Relaxed surfaces of Th2N2Te (I4/mmm)

Miller indices refer to the conventional cell with roughly a = 4.1 Å, c = 13.0 Å. A slab's termination, or an adsorbate's site, needn't be the most stable one. Unless it was free, the lattice is the bulk crystal's, which may come from another functional.

A (001) slab (8 N, 4 Te and 8 Th atoms), relaxed in r2SCAN+rVV10:
20
Lattice="5.7846 0 0 0 5.7846 0 0 0 28.6864" pbc="T T F"
Te 0 0 8.065
Th 2.892 0 9.933
Th 0 2.892 9.933
N 1.462 1.462 11.074
N 4.323 1.462 11.074
N 1.462 4.323 11.074
N 4.323 4.323 11.074
Th 0 0 12.182
Th 2.892 2.892 12.242
Te 2.892 0 14.343
Te 0 2.892 14.343
Th 2.892 2.892 16.444
Th 0 0 16.505
N 1.462 1.462 17.613
N 4.323 1.462 17.613
N 1.462 4.323 17.613
N 4.323 4.323 17.613
Th 2.892 0 18.753
Th 0 2.892 18.753
Te 0 0 20.621

A (001) slab with N2Th2 beyond the crystal's formula (4 N, 1 Te and 4 Th atoms, net moment 1.9 μB), relaxed in r2SCAN+rVV10:
9
Lattice="4.0903 0 0 0 4.0903 0 0 0 24.4335" pbc="T T F"
Th 0 0 7.828
N 2.045 0 8.953
N 0 2.045 8.953
Th 2.045 2.045 10.094
Te 0 0 12.217
Th 2.045 2.045 14.34
N 2.045 0 15.481
N 0 2.045 15.481
Th 0 0 16.606

A (001) slab with Te4Th4 beyond the crystal's formula (4 N, 6 Te and 8 Th atoms), relaxed in r2SCAN+rVV10:
18
Lattice="4.0903 0 0 0 8.1806 0 0 0 28.6864" pbc="T T F"
Te 0 4.081 8.161
Te 0 0.02 8.682
Th 2.045 2.167 9.768
Th 2.045 5.962 9.883
N 2.045 3.987 11.208
N 0 6.115 11.265
Th 0 8.1 12.21
Th 0 4.092 12.343
Te 2.045 2.045 14.343
Te 2.045 6.135 14.343
Th 0 8.179 16.343
Th 0 4.171 16.477
N 0 6.156 17.421
N 2.045 0.103 17.479
Th 2.045 6.309 18.803
Th 2.045 1.923 18.918
Te 0 4.071 20.004
Te 0 0.01 20.525

A (001) slab with Te3Th2 beyond the crystal's formula (6 N, 6 Te and 8 Th atoms, net moment 2 μB), relaxed in r2SCAN+rVV10:
20
Lattice="5.7846 0 0 0 5.7846 0 0 0 28.6864" pbc="T T F"
Te 5.733 0.052 8.244
Te 2.944 2.841 8.244
Th 0.079 2.971 9.774
Th 2.814 5.706 9.774
N 1.446 4.338 11.145
N 1.446 1.446 11.167
N 4.338 4.338 11.167
Th 2.829 2.956 12.225
Th 0.063 5.721 12.225
Te 2.892 0 14.343
Te 0 2.892 14.343
Th 5.721 0.063 16.462
Th 2.956 2.829 16.462
N 1.446 1.446 17.519
N 4.338 1.446 17.541
N 4.338 4.338 17.519
Th 2.971 0.079 18.913
Th 5.706 2.814 18.913
Te 2.841 2.944 20.442
Te 0.052 5.733 20.442

A (001) slab with Te beyond the crystal's formula (4 N, 3 Te and 4 Th atoms, net moment 0.6 μB), relaxed in r2SCAN+rVV10:
11
Lattice="4.0903 0 0 0 4.0903 0 0 0 28.6864" pbc="T T F"
Te 0 0 7.814
Th 2.045 2.045 9.906
N 2.045 0 11.072
N 0 2.045 11.072
Th 0 0 12.199
Te 2.045 2.045 14.343
Th 0 0 16.488
N 2.045 0 17.614
N 0 2.045 17.614
Th 2.045 2.045 18.78
Te 0 0 20.872

A (001) slab with Te5Th6 beyond the crystal's formula (6 N, 8 Te and 12 Th atoms, net moment 1.3 μB), relaxed in r2SCAN+rVV10:
26
Lattice="4.0903 0 0 0 8.1806 0 0 0 35.2195" pbc="T T F"
Te 0 4.076 8.263
Te 0 8.164 9.02
Th 2.045 2.221 9.926
Th 2.045 5.926 9.931
N 2.045 4.072 11.307
Th 0 8.167 12.348
Th 0 4.073 12.518
Te 2.045 1.957 14.266
Te 2.045 6.205 14.276
Th 0 4.096 16.459
Th 0 8.176 16.483
N 2.045 0.002 17.621
N 0 2.043 17.599
N 2.045 4.087 17.596
N 0 6.139 17.623
Th 2.045 2.05 18.737
Th 2.045 6.13 18.761
Te 0 4.021 20.943
Te 0 0.088 20.954
Th 2.045 6.153 22.701
Th 2.045 2.058 22.871
N 0 6.154 23.912
Th 0 4.299 25.289
Th 0 8.004 25.294
Te 2.045 2.062 26.2
Te 2.045 6.15 26.957
